Relaxed structures: P6/mmm AlB2(10-12) on I-42d AgGaTe2(110)

6 cells of AlB2(10-12) on 2 of AgGaTe2(110), with [1-210] along [1-10]; the film is strained by −0.3% and −1.4% in the plane and +1.0% along its normal. The learned potential PET-MAD placed the film on the substrate, for up to three pairs of terminations. DFT then relaxed up to 6 Å on each side of the interface, with the rest of the substrate held and the rest of the film rigid, and the same atoms of each slab alone.

The interface (20 Ag, 48 Al, 96 B, 20 Ga and 40 Te atoms), relaxed in r2SCAN+rVV10:
224
Lattice="5.319 7.1821 0 -9.6979 7.1821 0 0 0 46.08" pbc="T T F"
Te -1.161 6.201 6.633
Te -3.351 13.383 6.633
Te -3.732 2.854 7.243
Te -5.922 10.036 7.243
Ga -1.444 3.987 7.78
Ga -3.633 11.169 7.78
Ag -6.53 7.337 7.856
Ag 0.978 7.337 7.856
Ag -1.96 6.928 9.188
Ag -4.149 14.11 9.188
Te 0.125 2.63 9.354
Ga 2.579 3.597 9.446
Te -2.065 9.812 9.354
Ga 0.39 10.779 9.446
Te -4.708 6.217 9.554
Te 2.801 6.217 9.554
Te -5.873 9.812 11.578
Te 1.635 9.812 11.578
Ag -1.095 3.591 11.657
Te -8.439 6.348 11.736
Te -0.93 6.348 11.736
Ga -5.944 7.182 11.657
Ga 1.565 7.182 11.657
Ag -3.284 10.773 11.657
Te -4.684 6.348 13.812
Te 2.824 6.348 13.812
Ga 0 0 13.891
Ag -4.849 3.591 13.891
Ag 2.659 3.591 13.891
Ga -2.19 7.182 13.891
Te 0.07 2.63 13.971
Te -2.119 9.812 13.971
Te -1.024 6.221 16.047
Te -3.214 13.403 16.047
Ga -1.095 3.591 16.126
Ag -5.944 7.182 16.126
Ag 1.565 7.182 16.126
Ga -3.284 10.773 16.126
Te -3.59 2.757 16.205
Te -5.779 9.939 16.205
Te 0.165 2.757 18.281
Te -2.025 9.939 18.281
Ag 0 0 18.36
Ga -4.849 3.591 18.36
Ga 2.659 3.591 18.36
Te -4.778 6.221 18.439
Te 2.73 6.221 18.439
Ag -2.19 7.182 18.36
Te -5.873 9.812 20.515
Te 1.635 9.812 20.515
Ag -1.095 3.591 20.594
Ga -5.944 7.182 20.594
Ga 1.565 7.182 20.594
Ag -3.284 10.773 20.594
Te -8.439 6.348 20.673
Te -0.93 6.348 20.673
Te 2.929 6.25 22.624
Te -4.676 6.337 22.722
Ga 0.048 0.067 22.844
Te 0.194 2.691 22.841
Ga -2.183 7.182 22.849
Te -1.963 9.825 22.8
Ag -4.67 3.585 22.951
Ag -6.863 10.673 22.991
Ag 1.323 7.221 24.567
Ga -3.299 10.843 24.789
Ga -0.885 3.641 25.038
Te -3.305 2.623 25.137
Te -1.165 6.296 25.12
Ag -6.086 6.85 25.054
Te -3.438 13.438 25.136
Te -5.573 9.648 25.18
Te 2.418 5.936 26.876
Te -1.776 10.104 26.862
Te 0.59 2.548 27.006
Te -4.507 5.841 27.088
Ga 0.916 10.282 27.525
Ga -6.397 10.671 27.511
Ag 4.879 6.831 27.933
Ag -2.155 7.507 27.954
Al 1.073 5.68 29.107
Al 2.92 8.096 29.071
Al -3.831 9.13 29.07
Al -2.019 11.575 29.1
Al -0.775 3.181 29.161
Al -5.584 6.868 29.172
B 1.118 9.385 29.496
B -5.582 10.472 29.499
B -0.644 6.915 29.619
B -3.727 12.851 29.601
B -2.428 4.531 29.807
B -7.313 8.09 29.777
B -0.925 5.264 30.01
B -7.575 6.439 30.025
B 0.838 7.716 29.969
B -4.055 11.213 29.971
B -2.728 2.902 30.134
B -5.83 8.843 30.087
Al 0.31 0.622 30.32
Al 2.093 2.967 30.427
Al -4.495 4.226 30.443
Al 3.904 5.367 30.436
Al -2.752 6.585 30.39
Al -0.943 8.989 30.42
B 0.329 4.345 30.835
B 2.078 6.795 30.845
B -2.818 10.295 30.841
B -6.342 5.524 30.889
B -1.507 1.976 30.98
B -4.589 7.947 30.957
B -0.049 2.762 31.418
B 1.738 5.176 31.386
B -4.922 6.333 31.429
B 3.511 7.545 31.419
B -3.138 8.716 31.431
B -1.386 11.107 31.414
Al -0.101 6.527 31.825
Al -3.209 12.468 31.826
Al -1.882 4.097 31.924
Al -6.745 7.697 31.913
Al 1.666 8.889 31.871
Al -4.953 10.078 31.861
B 2.887 4.298 32.32
B 4.682 6.665 32.319
B -1.955 7.851 32.326
B -0.208 10.255 32.324
B 1.106 1.895 32.36
B -3.756 5.48 32.377
B -4.062 3.848 32.804
B -2.271 6.242 32.802
B -8.892 7.439 32.802
B -0.497 8.622 32.785
B -7.118 9.85 32.791
B -5.33 12.227 32.78
Al -1.031 1.619 33.278
Al 0.752 4.023 33.273
Al -5.896 5.199 33.283
Al 2.517 6.41 33.257
Al -4.111 7.608 33.281
Al -2.34 9.994 33.26
B -2.887 2.985 33.732
B -1.09 5.373 33.699
B -7.721 6.569 33.712
B 0.678 7.764 33.707
B -5.954 8.978 33.726
B -4.168 11.356 33.704
B -1.413 3.754 34.194
B 0.36 6.148 34.194
B -6.262 7.345 34.194
B 2.133 8.542 34.194
B -4.489 9.739 34.194
B -2.716 12.133 34.194
Al -3.257 5.12 34.662
Al -1.484 7.514 34.662
Al -8.106 8.711 34.662
Al 0.289 9.908 34.662
Al -6.333 11.105 34.662
Al -4.56 13.499 34.662
B -0.247 2.893 35.111
B 1.526 5.287 35.111
B -5.096 6.484 35.111
B 3.299 7.681 35.111
B -3.323 8.878 35.111
B -1.55 11.272 35.111
B -0.554 1.268 35.592
B 1.219 3.663 35.592
B -5.403 4.86 35.592
B 2.992 6.057 35.592
B -3.63 7.254 35.592
B -1.857 9.648 35.592
Al -2.389 2.627 36.064
Al -0.616 5.021 36.064
Al -7.238 6.218 36.064
Al 1.157 7.415 36.064
Al -5.465 8.612 36.064
Al -3.692 11.006 36.064
B -4.22 3.983 36.466
B -2.447 6.377 36.466
B -9.069 7.574 36.466
B -0.674 8.771 36.466
B -7.296 9.968 36.466
B -5.523 12.362 36.466
B -2.745 4.746 36.904
B -0.972 7.14 36.904
B -7.594 8.337 36.904
B 0.801 9.534 36.904
B -5.821 10.731 36.904
B -4.048 13.125 36.904
Al 0.187 2.574 37.447
Al 1.96 4.968 37.447
Al -4.662 6.165 37.447
Al 3.733 7.362 37.447
Al -2.889 8.559 37.447
Al -1.116 10.953 37.447
B -1.605 3.903 37.894
B 0.168 6.297 37.894
B -6.454 7.494 37.894
B 1.941 8.691 37.894
B -4.681 9.888 37.894
B -2.908 12.282 37.894
B -1.955 2.31 38.411
B -0.182 4.704 38.411
B -6.804 5.901 38.411
B 1.591 7.098 38.411
B -5.031 8.295 38.411
B -3.258 10.689 38.411
Al -3.778 3.668 38.864
Al -2.005 6.062 38.864
Al -8.627 7.259 38.864
Al -0.232 8.456 38.864
Al -6.854 9.653 38.864
Al -5.081 12.047 38.864
B -0.723 1.396 39.291
B 1.05 3.791 39.291
B -5.572 4.987 39.291
B 2.823 6.184 39.291
B -3.799 7.382 39.291
B -2.026 9.776 39.291
B 0.775 2.143 39.548
B 2.548 4.537 39.548
B -4.074 5.734 39.548
B 4.321 6.931 39.548
B -2.301 8.128 39.548
B -0.528 10.522 39.548

The strained slab of P6/mmm AlB2(10-12) alone (48 Al and 96 B atoms), relaxed in r2SCAN+rVV10:
144
Lattice="5.319 7.1821 0 -9.6979 7.1821 0 0 0 24" pbc="T T F"
Al -0.668 3.214 6.768
Al 1.104 5.607 6.768
Al -5.528 6.794 6.765
Al 2.878 8.002 6.768
Al -3.755 9.188 6.765
Al -1.982 11.581 6.766
B -2.42 4.511 7.44
B -0.647 6.905 7.439
B -7.279 8.089 7.439
B 1.126 9.299 7.439
B -5.506 10.484 7.44
B -3.733 12.877 7.439
Al 0.291 0.629 7.808
B -2.727 2.884 7.787
Al 2.064 3.022 7.813
Al -4.546 4.234 7.81
B -0.954 5.278 7.787
Al 3.836 5.417 7.806
B -7.585 6.463 7.787
Al -2.774 6.629 7.808
B 0.819 7.672 7.787
B -5.812 8.857 7.787
Al -1 9.023 7.811
B -4.039 11.251 7.787
B -1.486 1.963 8.618
B 0.286 4.357 8.619
B -6.342 5.543 8.617
B 2.06 6.751 8.618
B -4.569 7.937 8.616
B -2.796 10.331 8.617
B -0.027 2.736 9.085
B 1.746 5.13 9.085
B -4.884 6.317 9.085
B 3.519 7.523 9.085
B -3.111 8.71 9.085
B -1.338 11.105 9.085
Al -1.889 4.11 9.578
Al -0.116 6.504 9.577
Al -6.741 7.696 9.577
Al 1.657 8.898 9.577
Al -4.968 10.09 9.577
Al -3.195 12.484 9.577
B 1.13 1.873 10.024
B 2.903 4.267 10.024
B -3.722 5.46 10.025
B 4.676 6.661 10.024
B -1.949 7.854 10.025
B -0.176 10.248 10.025
B -4.041 3.843 10.499
B -2.268 6.237 10.499
B -8.887 7.437 10.499
B -0.495 8.631 10.499
B -7.114 9.831 10.499
B -5.341 12.225 10.499
Al -1.012 1.605 10.917
Al 0.76 3.999 10.917
Al -5.864 5.193 10.917
Al 2.534 6.393 10.917
Al -4.091 7.587 10.917
Al -2.318 9.981 10.917
B -2.861 2.97 11.41
B -1.088 5.364 11.41
B -7.709 6.562 11.41
B 0.685 7.758 11.41
B -5.936 8.956 11.41
B -4.163 11.35 11.41
B -1.391 3.735 11.872
B 0.382 6.129 11.872
B -6.24 7.326 11.872
B 2.155 8.523 11.872
B -4.467 9.72 11.872
B -2.694 12.114 11.872
Al -3.235 5.101 12.341
Al -1.462 7.495 12.341
Al -8.084 8.693 12.341
Al 0.311 9.89 12.341
Al -6.311 11.087 12.341
Al -4.538 13.481 12.341
B -0.225 2.874 12.79
B 1.548 5.268 12.79
B -5.074 6.465 12.79
B 3.321 7.662 12.79
B -3.301 8.86 12.79
B -1.528 11.254 12.79
B -0.532 1.25 13.27
B 1.241 3.644 13.27
B -5.381 4.841 13.27
B 3.014 6.038 13.27
B -3.608 7.235 13.27
B -1.835 9.629 13.27
Al -2.367 2.608 13.743
Al -0.594 5.002 13.743
Al -7.216 6.199 13.743
Al 1.179 7.396 13.743
Al -5.443 8.594 13.743
Al -3.67 10.988 13.743
B -4.198 3.964 14.144
B -2.425 6.358 14.144
B -9.047 7.555 14.144
B -0.652 8.752 14.144
B -7.274 9.949 14.144
B -5.501 12.343 14.144
B -2.723 4.728 14.583
B -0.95 7.122 14.583
B -7.572 8.319 14.583
B 0.823 9.516 14.583
B -5.799 10.713 14.583
B -4.026 13.107 14.583
Al 0.209 2.556 15.126
Al 1.982 4.95 15.126
Al -4.64 6.147 15.126
Al 3.755 7.344 15.126
Al -2.867 8.541 15.126
Al -1.094 10.935 15.126
B -1.583 3.885 15.573
B 0.19 6.279 15.573
B -6.432 7.476 15.573
B 1.963 8.673 15.573
B -4.659 9.87 15.573
B -2.886 12.264 15.573
B -1.933 2.291 16.089
B -0.16 4.686 16.089
B -6.782 5.883 16.089
B 1.613 7.08 16.089
B -5.009 8.277 16.089
B -3.236 10.671 16.089
Al -3.757 3.649 16.543
Al -1.984 6.043 16.543
Al -8.605 7.24 16.543
Al -0.211 8.437 16.543
Al -6.832 9.634 16.543
Al -5.059 12.028 16.543
B -0.701 1.378 16.969
B 1.072 3.772 16.969
B -5.55 4.969 16.969
B 2.845 6.166 16.969
B -3.777 7.363 16.969
B -2.004 9.757 16.969
B 0.797 2.124 17.227
B 2.57 4.518 17.227
B -4.052 5.715 17.227
B 4.343 6.912 17.227
B -2.279 8.109 17.227
B -0.506 10.503 17.227

The interface (20 Ag, 48 Al, 96 B, 20 Ga and 40 Te atoms), relaxed in r2SCAN+rVV10:
224
Lattice="5.319 7.1821 0 -9.6979 7.1821 0 0 0 48" pbc="T T F"
Te -1.161 6.201 7.456
Te -3.351 13.383 7.456
Te -3.732 2.854 8.067
Te -5.922 10.036 8.067
Ga -1.444 3.987 8.604
Ga -3.633 11.169 8.604
Ag -6.53 7.337 8.68
Ag 0.978 7.337 8.68
Ag -1.96 6.928 10.011
Ag -4.149 14.11 10.011
Te 0.125 2.63 10.178
Te -2.065 9.812 10.178
Ga 2.579 3.597 10.27
Ga 0.39 10.779 10.27
Te -4.708 6.217 10.378
Te 2.801 6.217 10.378
Te -5.873 9.812 12.402
Te 1.635 9.812 12.402
Ag -1.095 3.591 12.481
Ga -5.944 7.182 12.481
Ga 1.565 7.182 12.481
Ag -3.284 10.773 12.481
Te -8.439 6.348 12.56
Te -0.93 6.348 12.56
Te -4.684 6.348 14.636
Te 2.824 6.348 14.636
Ga 0 0 14.715
Ag -4.849 3.591 14.715
Ag 2.659 3.591 14.715
Ga -2.19 7.182 14.715
Te 0.07 2.63 14.794
Te -2.119 9.812 14.794
Ga -1.095 3.591 16.949
Te -1.024 6.221 16.87
Ag -5.944 7.182 16.949
Ag 1.565 7.182 16.949
Ga -3.284 10.773 16.949
Te -3.214 13.403 16.87
Te -3.59 2.757 17.029
Te -5.779 9.939 17.029
Te 0.165 2.757 19.105
Te -2.025 9.939 19.105
Ag 0 0 19.184
Ga -4.849 3.591 19.184
Ga 2.659 3.591 19.184
Ag -2.19 7.182 19.184
Te -4.778 6.221 19.263
Te 2.73 6.221 19.263
Te -5.873 9.812 21.339
Te 1.635 9.812 21.339
Ag -1.095 3.591 21.418
Ga -5.944 7.182 21.418
Ga 1.565 7.182 21.418
Ag -3.284 10.773 21.418
Te -8.439 6.348 21.497
Te -0.93 6.348 21.497
Te 2.85 6.3 23.549
Te -4.71 6.347 23.563
Te 0.159 2.627 23.666
Ga -9.695 7.183 23.656
Ga -2.2 7.161 23.665
Te -2.124 9.798 23.726
Ag -6.95 10.719 23.734
Ag 0.466 10.769 23.682
Ag 1.448 7.249 25.691
Ga -0.982 3.604 25.806
Ag -6.097 7.248 25.784
Te -3.434 2.75 25.912
Te -1.09 6.239 25.869
Ga -3.202 10.755 25.931
Te -3.328 13.392 25.873
Te -5.732 9.979 26.122
Te 0.219 2.451 27.888
Te -4.645 6.183 27.891
Te -1.647 10.016 27.913
Ga -4.259 3.603 28.273
Ag -4.336 13.912 28.433
Te 1.708 6.683 28.541
Ag -2.14 7.252 28.464
Ga -6.866 9.959 28.489
B 0.135 7.823 29.904
B -3.262 2.976 30.044
Al -1.082 3.211 30.149
B -1.516 5.334 30.113
B -8.092 6.391 30.145
B -4.617 11.239 30.137
Al -2.462 11.408 30.113
Al -5.922 6.669 30.152
B -6.327 8.801 30.163
B 0.534 9.38 30.384
B -2.981 4.592 30.507
B -1.199 6.946 30.474
B -7.814 8.06 30.476
B -6.117 10.54 30.477
B -4.287 12.865 30.491
Al 2.527 8.122 30.646
Al -4.251 9.143 30.617
Al 0.565 5.463 30.656
B 0.599 1.849 31.308
B -4.255 5.506 31.345
B -0.715 10.289 31.305
B 2.361 4.26 31.364
B 4.15 6.657 31.361
B -2.47 7.891 31.35
B -0.881 1.12 31.788
B 0.869 3.498 31.784
B -5.753 4.755 31.768
B 2.648 5.916 31.801
B -3.953 7.129 31.815
B -2.195 9.536 31.782
Al -3.904 3.388 32.138
Al -0.346 8.182 32.144
Al -2.139 5.773 32.205
Al -8.749 6.918 32.185
Al -6.996 9.319 32.181
Al -5.233 11.759 32.209
B 1.469 6.79 32.718
B -3.374 10.398 32.745
B -2.07 1.997 32.751
B -0.295 4.382 32.76
B -6.916 5.601 32.766
B -5.13 8.001 32.775
B -1.789 3.642 33.194
B 0.004 6.024 33.202
B -6.614 7.237 33.222
B 1.762 8.429 33.178
B -4.84 9.626 33.224
B -3.07 12.02 33.23
Al -1.241 10.677 33.538
Al 0.049 2.276 33.55
Al 1.83 4.665 33.585
Al -4.795 5.879 33.556
Al 3.605 7.063 33.584
Al -3.001 8.274 33.58
B -2.948 4.506 34.123
B -1.171 6.903 34.104
B -7.796 8.104 34.122
B 0.595 9.303 34.098
B -6.024 10.495 34.114
B -4.249 12.889 34.125
B -4.436 3.759 34.545
B -0.886 8.546 34.546
B -2.655 6.149 34.561
B -9.28 7.347 34.564
B -7.511 9.74 34.556
B -5.735 12.135 34.565
Al -2.591 2.392 35.025
Al -0.818 4.786 35.025
Al -7.44 5.983 35.025
Al 0.955 7.18 35.025
Al -5.667 8.377 35.025
Al -3.894 10.771 35.025
B -0.742 1.022 35.489
B 1.031 3.416 35.489
B -5.591 4.613 35.489
B 2.804 5.81 35.489
B -3.818 7.007 35.489
B -2.045 9.401 35.489
B -0.437 2.651 35.954
B 1.336 5.045 35.954
B -5.285 6.242 35.954
B 3.109 7.439 35.954
B -3.513 8.636 35.954
B -1.74 11.03 35.954
Al -3.446 4.879 36.423
Al -1.673 7.273 36.423
Al -8.295 8.47 36.423
Al 0.1 9.667 36.423
Al -6.522 10.864 36.423
Al -4.749 13.258 36.423
B -1.619 3.527 36.839
B 0.154 5.921 36.839
B -6.468 7.118 36.839
B 1.927 8.315 36.839
B -4.695 9.512 36.839
B -2.922 11.906 36.839
B -3.083 2.759 37.3
B -1.31 5.153 37.3
B -7.932 6.35 37.3
B 0.463 7.547 37.3
B -6.159 8.744 37.3
B -4.386 11.138 37.3
Al -1.246 1.403 37.792
Al 0.527 3.797 37.792
Al -6.095 4.994 37.792
Al 2.3 6.191 37.792
Al -4.322 7.388 37.792
Al -2.549 9.782 37.792
B -4.225 3.611 38.259
B -2.452 6.005 38.259
B -9.074 7.202 38.259
B -0.679 8.399 38.259
B -7.301 9.596 38.259
B -5.528 11.99 38.259
B 0.953 1.633 38.75
B 2.726 4.027 38.75
B -3.896 5.224 38.75
B 4.499 6.421 38.75
B -2.123 7.618 38.75
B -0.35 10.012 38.75
Al -2.088 3.898 39.458
Al -0.315 6.292 39.458
Al -6.937 7.489 39.458
Al 1.458 8.686 39.458
Al -5.164 9.883 39.458
Al -3.391 12.277 39.458
B -0.278 2.549 39.634
B 1.495 4.943 39.634
B -5.127 6.14 39.634
B 3.268 7.337 39.634
B -3.354 8.534 39.634
B -1.581 10.928 39.634
B -1.75 1.787 39.941
B 0.023 4.181 39.941
B -6.599 5.378 39.941
B 1.796 6.575 39.941
B -4.826 7.772 39.941
B -3.053 10.166 39.941
Al 0.065 0.447 40.576
Al 1.838 2.841 40.576
Al -4.784 4.038 40.576
Al 3.611 5.235 40.576
Al -3.011 6.432 40.576
Al -1.238 8.826 40.576

The strained slab of P6/mmm AlB2(10-12) alone (48 Al and 96 B atoms), relaxed in r2SCAN+rVV10:
144
Lattice="5.319 7.1821 0 -9.6979 7.1821 0 0 0 24" pbc="T T F"
B -3.254 2.857 6.718
B -1.481 5.251 6.717
B -8.103 6.448 6.717
B 0.291 7.645 6.718
B -6.33 8.842 6.718
B -4.557 11.236 6.717
Al -1.146 3.149 7.104
B -2.963 4.495 7.06
Al 0.627 5.543 7.104
Al -5.995 6.74 7.104
B -1.19 6.888 7.06
Al 2.4 7.937 7.104
B -7.812 8.085 7.06
Al -4.222 9.134 7.104
B 0.583 9.283 7.06
B -6.039 10.48 7.06
Al -2.449 11.528 7.104
B -4.266 12.874 7.06
B 0.616 1.844 7.938
B 2.388 4.238 7.938
B -4.234 5.435 7.938
B 4.161 6.632 7.938
B -2.461 7.83 7.938
B -0.687 10.223 7.938
B -0.859 1.083 8.423
B 0.914 3.477 8.423
B -5.708 4.674 8.423
B 2.687 5.871 8.423
B -3.935 7.068 8.423
B -2.162 9.462 8.423
Al -3.875 3.316 8.778
Al -2.102 5.71 8.778
Al -8.723 6.907 8.778
Al -0.329 8.104 8.778
Al -6.95 9.301 8.778
Al -5.178 11.695 8.778
B -2.026 1.946 9.396
B -0.253 4.341 9.396
B -6.875 5.538 9.396
B 1.52 6.735 9.396
B -5.101 7.932 9.396
B -3.329 10.326 9.396
B -1.731 3.582 9.857
B 0.042 5.976 9.857
B -6.58 7.173 9.857
B 1.815 8.37 9.857
B -4.807 9.567 9.857
B -3.034 11.961 9.857
Al 0.107 2.22 10.19
Al 1.88 4.615 10.19
Al -4.742 5.812 10.19
Al 3.653 7.009 10.19
Al -2.969 8.206 10.19
Al -1.196 10.6 10.19
B -2.91 4.456 10.753
B -1.138 6.85 10.753
B -7.76 8.047 10.753
B 0.635 9.244 10.753
B -5.987 10.441 10.753
B -4.213 12.835 10.753
B -4.39 3.698 11.2
B -2.617 6.092 11.2
B -9.239 7.289 11.2
B -0.844 8.486 11.2
B -7.466 9.683 11.2
B -5.693 12.077 11.2
Al -2.549 2.335 11.672
Al -0.776 4.729 11.672
Al -7.398 5.926 11.672
Al 0.997 7.123 11.672
Al -5.625 8.32 11.672
Al -3.852 10.714 11.672
B -0.7 0.964 12.135
B 1.073 3.358 12.135
B -5.549 4.555 12.135
B 2.846 5.752 12.135
B -3.776 6.949 12.135
B -2.003 9.343 12.135
B -0.395 2.594 12.6
B 1.378 4.987 12.6
B -5.244 6.185 12.6
B 3.151 7.382 12.6
B -3.471 8.579 12.6
B -1.698 10.973 12.6
Al -3.404 4.822 13.069
Al -1.631 7.216 13.069
Al -8.253 8.413 13.069
Al 0.142 9.61 13.069
Al -6.48 10.807 13.069
Al -4.707 13.201 13.069
B -1.577 3.47 13.485
B 0.196 5.864 13.485
B -6.426 7.061 13.485
B 1.969 8.258 13.485
B -4.653 9.455 13.485
B -2.88 11.849 13.485
B -3.041 2.702 13.947
B -1.268 5.096 13.947
B -7.89 6.293 13.947
B 0.505 7.49 13.947
B -6.117 8.687 13.947
B -4.344 11.081 13.947
Al -1.205 1.346 14.438
Al 0.568 3.74 14.438
Al -6.053 4.937 14.438
Al 2.341 6.134 14.438
Al -4.28 7.331 14.438
Al -2.507 9.725 14.438
B -4.183 3.554 14.905
B -2.41 5.948 14.905
B -9.032 7.145 14.905
B -0.637 8.342 14.905
B -7.259 9.539 14.905
B -5.486 11.933 14.905
B 0.995 1.576 15.396
B 2.768 3.97 15.396
B -3.854 5.167 15.396
B 4.541 6.364 15.396
B -2.081 7.561 15.396
B -0.308 9.955 15.396
Al -2.046 3.84 16.105
Al -0.273 6.234 16.105
Al -6.895 7.431 16.105
Al 1.5 8.628 16.105
Al -5.122 9.825 16.105
Al -3.349 12.22 16.105
B -0.236 2.491 16.28
B 1.537 4.885 16.28
B -5.085 6.082 16.28
B 3.31 7.279 16.28
B -3.312 8.476 16.28
B -1.539 10.87 16.28
B -1.708 1.73 16.588
B 0.065 4.124 16.588
B -6.557 5.321 16.588
B 1.838 6.518 16.588
B -4.784 7.715 16.588
B -3.011 10.109 16.588
Al 0.107 0.389 17.222
Al 1.88 2.783 17.222
Al -4.742 3.98 17.222
Al 3.653 5.177 17.222
Al -2.969 6.374 17.222
Al -1.196 8.768 17.222
